Relaxed structures from a DFT study of CH3N(CH2)CH2CN(CH)CH3 adsorbed on Al/Co-terminated CoAl(110)

They can include metastable forms and reference structures, such as a clean host or a free molecule. Learned potentials proposed many of the starting structures, and made any amorphous part.

A slab (Al32C6Co32H11N2), relaxed in rev-vdW-DF2 with the first 32 atoms held:
83
Lattice="9.8332 0 0 -3.2777 9.2708 0 0 0 22.5" pbc="T T F"
Al 0 0 6
Co 2.458 0 6
Al 4.917 0 6
Co 7.375 0 6
Co -0.819 2.318 6
Al 1.639 2.318 6
Co 4.097 2.318 6
Al 6.555 2.318 6
Al -1.639 4.635 6
Co 0.819 4.635 6
Al 3.278 4.635 6
Co 5.736 4.635 6
Co -2.458 6.953 6
Al 0 6.953 6
Co 2.458 6.953 6
Al 4.917 6.953 6
Co 0.819 1.159 8.007
Al 3.278 1.159 8.007
Co 5.736 1.159 8.007
Al 8.194 1.159 8.007
Al 0 3.477 8.007
Co 2.458 3.477 8.007
Al 4.917 3.477 8.007
Co 7.375 3.477 8.007
Co -0.819 5.794 8.007
Al 1.639 5.794 8.007
Co 4.097 5.794 8.007
Al 6.555 5.794 8.007
Al -1.639 8.112 8.007
Co 0.819 8.112 8.007
Al 3.278 8.112 8.007
Co 5.736 8.112 8.007
Al 4.913 0.004 10.021
Co 7.349 0.026 10.008
Al 1.636 2.312 10.038
Co 4.117 2.32 10.026
Al 6.556 2.33 10.043
Co 9.009 2.315 9.995
Al -1.634 4.636 9.996
Co 0.838 4.611 9.998
Al 3.279 4.629 10.037
Co 5.733 4.638 10.007
Al -0.008 6.933 10.018
Co -2.451 6.955 9.99
Co 2.438 6.969 9.992
Al 4.923 6.971 10
Co -0.809 9.249 10
Al 6.547 9.269 10.003
Co 0.769 1.105 11.934
Co 7.413 3.528 11.93
Co -0.825 5.748 11.93
Co 4.114 5.852 11.9
Co 5.742 8.142 11.941
Al 3.216 1.168 12.033
Al 1.648 5.783 12.044
Co 0.832 8.106 12.023
Co 5.662 1.142 12.072
Al 8.154 1.17 12.136
Al 0.003 3.449 12.13
Co 2.449 3.473 12.057
Al 6.573 5.837 12.111
Al -1.635 8.094 12.135
Al 3.308 8.108 12.086
Al 4.947 3.528 12.169
C 1.135 8.118 13.817
C 5.297 1.077 13.873
C 3.106 3.053 13.942
N 4.57 3.403 14.166
H 2.929 2.055 14.384
H 2.486 3.749 14.528
H 4.162 5.447 14.457
H 0.906 7.287 14.499
N 1.621 9.185 14.536
C 5.353 2.303 14.772
H 6.397 2.66 14.857
C 4.711 4.633 14.96
H 5.773 4.917 15.016
H 4.957 2.132 15.79
H 4.307 4.483 15.979
C 1.735 9.047 16.001
H 1.742 7.978 16.241
H 5.952 0.22 16.357
H 4.164 0.248 16.518

A slab (Al32C6Co32H11N2), relaxed in rev-vdW-DF2 with the first 32 atoms held:
83
Lattice="9.8332 0 0 -3.2777 9.2708 0 0 0 22.5" pbc="T T F"
Al 0 0 6
Co 2.458 0 6
Al 4.917 0 6
Co 7.375 0 6
Co -0.819 2.318 6
Al 1.639 2.318 6
Co 4.097 2.318 6
Al 6.555 2.318 6
Al -1.639 4.635 6
Co 0.819 4.635 6
Al 3.278 4.635 6
Co 5.736 4.635 6
Co -2.458 6.953 6
Al 0 6.953 6
Co 2.458 6.953 6
Al 4.917 6.953 6
Co 0.819 1.159 8.007
Al 3.278 1.159 8.007
Co 5.736 1.159 8.007
Al 8.194 1.159 8.007
Al 0 3.477 8.007
Co 2.458 3.477 8.007
Al 4.917 3.477 8.007
Co 7.375 3.477 8.007
Co -0.819 5.794 8.007
Al 1.639 5.794 8.007
Co 4.097 5.794 8.007
Al 6.555 5.794 8.007
Al -1.639 8.112 8.007
Co 0.819 8.112 8.007
Al 3.278 8.112 8.007
Co 5.736 8.112 8.007
Co 2.476 0.005 10.013
Co 7.354 0.013 10.008
Al 1.643 2.319 10.005
Co 4.109 2.295 10.03
Al 6.551 2.316 10.031
Co 8.995 2.332 9.989
Al -1.627 4.643 10.006
Co 0.823 4.641 9.981
Al 3.284 4.64 10.013
Co 5.76 4.625 10.006
Co 7.375 6.942 9.983
Al 0.002 6.954 10.016
Co 2.441 6.967 10.002
Al 4.913 6.952 10.017
Al 6.55 9.264 9.996
Al 1.632 9.268 10.079
Co 0.823 1.135 11.891
Co 2.469 3.472 11.928
Co -0.802 5.778 11.917
Co 4.104 5.803 11.942
Co 5.744 8.101 11.941
Co 7.412 3.467 12.015
Al -1.654 8.092 12.036
Al 8.245 1.133 12.083
Co 5.768 1.22 12.096
Al 0.044 3.452 12.063
Al 4.892 3.511 12.091
Al 1.663 5.769 12.12
Al 6.552 5.785 12.125
Co 0.816 8.051 12.053
Al 3.3 8.117 12.108
Al 3.249 1.153 12.264
C 7.498 3.212 13.807
C 5.699 1.617 13.891
C 0.427 8.394 13.986
N 3.439 0.59 14.259
H -0.402 7.824 14.433
N 6.669 2.397 14.54
H 8.199 3.723 14.483
H 1.34 8.096 14.529
H 1.387 0.298 14.655
C 4.6 1.252 14.866
C 2.257 0.778 15.126
H 2.041 1.853 15.218
H 4.225 2.192 15.315
H 4.971 0.622 15.702
C 6.804 2.392 16.007
H 2.434 0.333 16.123
H 7.714 2.942 16.269
H 6.892 1.363 16.384
H 5.946 2.882 16.492

A slab (Al32C6Co32H11N2), relaxed in rev-vdW-DF2 with the first 32 atoms held:
83
Lattice="9.8332 0 0 -3.2777 9.2708 0 0 0 22.5" pbc="T T F"
Al 0 0 6
Co 2.458 0 6
Al 4.917 0 6
Co 7.375 0 6
Co -0.819 2.318 6
Al 1.639 2.318 6
Co 4.097 2.318 6
Al 6.555 2.318 6
Al -1.639 4.635 6
Co 0.819 4.635 6
Al 3.278 4.635 6
Co 5.736 4.635 6
Co -2.458 6.953 6
Al 0 6.953 6
Co 2.458 6.953 6
Al 4.917 6.953 6
Co 0.819 1.159 8.007
Al 3.278 1.159 8.007
Co 5.736 1.159 8.007
Al 8.194 1.159 8.007
Al 0 3.477 8.007
Co 2.458 3.477 8.007
Al 4.917 3.477 8.007
Co 7.375 3.477 8.007
Co -0.819 5.794 8.007
Al 1.639 5.794 8.007
Co 4.097 5.794 8.007
Al 6.555 5.794 8.007
Al -1.639 8.112 8.007
Co 0.819 8.112 8.007
Al 3.278 8.112 8.007
Co 5.736 8.112 8.007
Co 7.396 0.002 10.03
Al 1.643 2.317 9.969
Co 4.103 2.292 9.982
Al 6.556 2.315 10.004
Co 9.007 2.317 10.011
Co 0.815 4.645 9.98
Al 3.256 4.618 10.001
Co 5.727 4.645 9.998
Al 8.187 4.639 10.045
Co 2.476 6.944 10.011
Al -0.003 6.958 10.004
Al 4.915 6.962 10.027
Co 7.353 6.969 10.023
Al -3.263 9.266 10.049
Co -0.815 9.266 10.005
Al 4.922 0.001 10.053
Co 0.927 1.229 11.914
Co 2.411 3.408 11.907
Co 5.841 1.294 12.049
Co 7.278 3.425 12.011
Al -0.016 3.54 12.047
Al 4.826 3.492 11.995
Co 4.107 5.756 11.989
Co -0.795 5.857 11.95
Co 0.775 8.061 11.958
Al 8.356 1.142 12.101
Al 1.656 5.779 12.126
Al 6.59 5.769 12.1
Co 5.639 8.055 12.114
Al 3.195 8.167 12.083
Al 3.351 1.131 12.155
Al -1.69 8.139 12.165
C 6.837 2.044 13.658
H 7.103 3.186 13.724
C 4.101 5.825 13.801
C 4.81 8.122 13.819
N 8.122 1.364 14.113
H 6.075 1.979 14.46
H 3.829 5.009 14.485
N 4.419 6.948 14.504
H -0.8 3.226 14.562
C 7.941 0.049 14.75
C 8.931 2.223 15.001
H 0.102 1.789 15.113
H 6.954 0.048 15.255
H 5.426 9.244 15.545
H 8.44 2.316 15.987
C 4.313 6.913 15.973
H 4.184 5.87 16.28
H 3.447 7.491 16.328
H 5.226 7.308 16.439

A slab (Al32C6Co32H11N2), relaxed in rev-vdW-DF2 with the first 32 atoms held:
83
Lattice="9.8332 0 0 -3.2777 9.2708 0 0 0 22.5" pbc="T T F"
Al 0 0 6
Co 2.458 0 6
Al 4.917 0 6
Co 7.375 0 6
Co -0.819 2.318 6
Al 1.639 2.318 6
Co 4.097 2.318 6
Al 6.555 2.318 6
Al -1.639 4.635 6
Co 0.819 4.635 6
Al 3.278 4.635 6
Co 5.736 4.635 6
Co -2.458 6.953 6
Al 0 6.953 6
Co 2.458 6.953 6
Al 4.917 6.953 6
Co 0.819 1.159 8.007
Al 3.278 1.159 8.007
Co 5.736 1.159 8.007
Al 8.194 1.159 8.007
Al 0 3.477 8.007
Co 2.458 3.477 8.007
Al 4.917 3.477 8.007
Co 7.375 3.477 8.007
Co -0.819 5.794 8.007
Al 1.639 5.794 8.007
Co 4.097 5.794 8.007
Al 6.555 5.794 8.007
Al -1.639 8.112 8.007
Co 0.819 8.112 8.007
Al 3.278 8.112 8.007
Co 5.736 8.112 8.007
Co 2.441 0.012 9.996
Co -0.801 2.306 9.987
Al 1.64 2.312 10.03
Co 4.078 2.332 10.008
Al 6.547 2.326 10.011
Al -1.639 4.634 10.005
Co 0.845 4.618 9.996
Al 3.282 4.637 10.027
Co 5.729 4.643 9.987
Al 0.009 6.948 10.006
Co 2.465 6.946 9.982
Co 7.351 6.972 10.02
Al 1.636 9.27 10.012
Co 4.122 9.253 10.014
Al 6.549 9.262 10.045
Al 4.92 6.958 10.055
Co 5.743 1.152 11.93
Co 7.368 3.494 11.942
Co -0.815 5.788 11.913
Co 0.822 8.097 11.942
Co 0.813 1.157 12.046
Al 8.152 1.22 12.018
Co 4.084 5.785 11.95
Al -1.574 8.104 12.046
Al 3.243 8.1 12.045
Al 3.32 1.125 12.1
Co 2.434 3.42 12.064
Al -0.04 3.501 12.067
Al 4.928 3.465 12.118
Al 1.626 5.785 12.109
Al 6.56 5.771 12.062
Co 5.794 8.144 12.219
C 0.673 1.359 13.858
C 2.214 3.214 13.854
C 6.607 7.621 13.976
N 5.652 8.666 14.214
H -2.205 7.892 14.298
N 1.41 2.329 14.547
H 6.325 6.672 14.456
H 2.733 3.866 14.571
H 4.14 7.28 14.693
C 9.513 0.65 14.754
H 8.66 1.338 14.934
H 3.679 8.995 14.901
C 4.491 8.264 15.033
H 0.099 0.389 15.745
C 1.331 2.466 16.013
H 4.781 8.212 16.099
H 0.301 2.681 16.333
H 1.97 3.301 16.318
H 1.685 1.553 16.514

A slab (Al32C6Co32H11N2), relaxed in rev-vdW-DF2 with the first 32 atoms held:
83
Lattice="9.8332 0 0 -3.2777 9.2708 0 0 0 22.5" pbc="T T F"
Al 0 0 6
Co 2.458 0 6
Al 4.917 0 6
Co 7.375 0 6
Co -0.819 2.318 6
Al 1.639 2.318 6
Co 4.097 2.318 6
Al 6.555 2.318 6
Al -1.639 4.635 6
Co 0.819 4.635 6
Al 3.278 4.635 6
Co 5.736 4.635 6
Co -2.458 6.953 6
Al 0 6.953 6
Co 2.458 6.953 6
Al 4.917 6.953 6
Co 0.819 1.159 8.007
Al 3.278 1.159 8.007
Co 5.736 1.159 8.007
Al 8.194 1.159 8.007
Al 0 3.477 8.007
Co 2.458 3.477 8.007
Al 4.917 3.477 8.007
Co 7.375 3.477 8.007
Co -0.819 5.794 8.007
Al 1.639 5.794 8.007
Co 4.097 5.794 8.007
Al 6.555 5.794 8.007
Al -1.639 8.112 8.007
Co 0.819 8.112 8.007
Al 3.278 8.112 8.007
Co 5.736 8.112 8.007
Co 2.474 0.018 10.025
Al 4.909 0.005 10.028
Co 7.372 0.001 9.999
Co -0.801 2.296 10.006
Co 4.101 2.306 10.021
Al 6.544 2.335 10.014
Al -1.638 4.633 9.994
Co 0.822 4.641 9.986
Al 3.28 4.636 9.988
Co 5.735 4.635 9.999
Al 0.013 6.945 10.032
Al 4.932 6.943 10.033
Co 7.361 6.949 9.978
Co 2.433 6.969 10.021
Al -3.276 9.268 10.011
Al 1.633 2.319 10.055
Co 7.398 3.525 11.931
Co 2.482 3.564 11.929
Co -0.848 5.746 11.942
Co 4.067 5.724 11.942
Al -1.584 8.022 11.903
Co 5.716 1.086 12.036
Al 8.101 1.227 12.005
Al 3.391 8.018 11.989
Co 0.701 1.139 12.118
Al 0.011 3.506 12.075
Al 1.61 5.794 12.138
Al 6.527 5.788 12.136
Co 5.822 8.177 12.059
Al 3.232 1.304 12.15
Al 4.946 3.454 12.155
Co 0.861 8.154 12.167
C 2.269 9.239 13.53
C 9.373 0.218 13.672
C -0.131 9.267 13.658
H 6.007 8.366 13.888
N 0.858 0.748 14.054
N 1.069 8.751 14.125
H 3.09 8.795 14.139
H 8.59 0.725 14.271
H -1.821 8.014 14.379
C -1.377 9.029 14.473
H 0.03 2.583 14.706
C 0.814 1.877 15.009
H 1.783 2.395 14.985
H 0.311 7.122 15.231
H 2.083 7.306 15.266
C 1.131 7.85 15.288
H -1.168 9.176 15.55
H 0.603 1.5 16.027
H 1.058 8.438 16.218
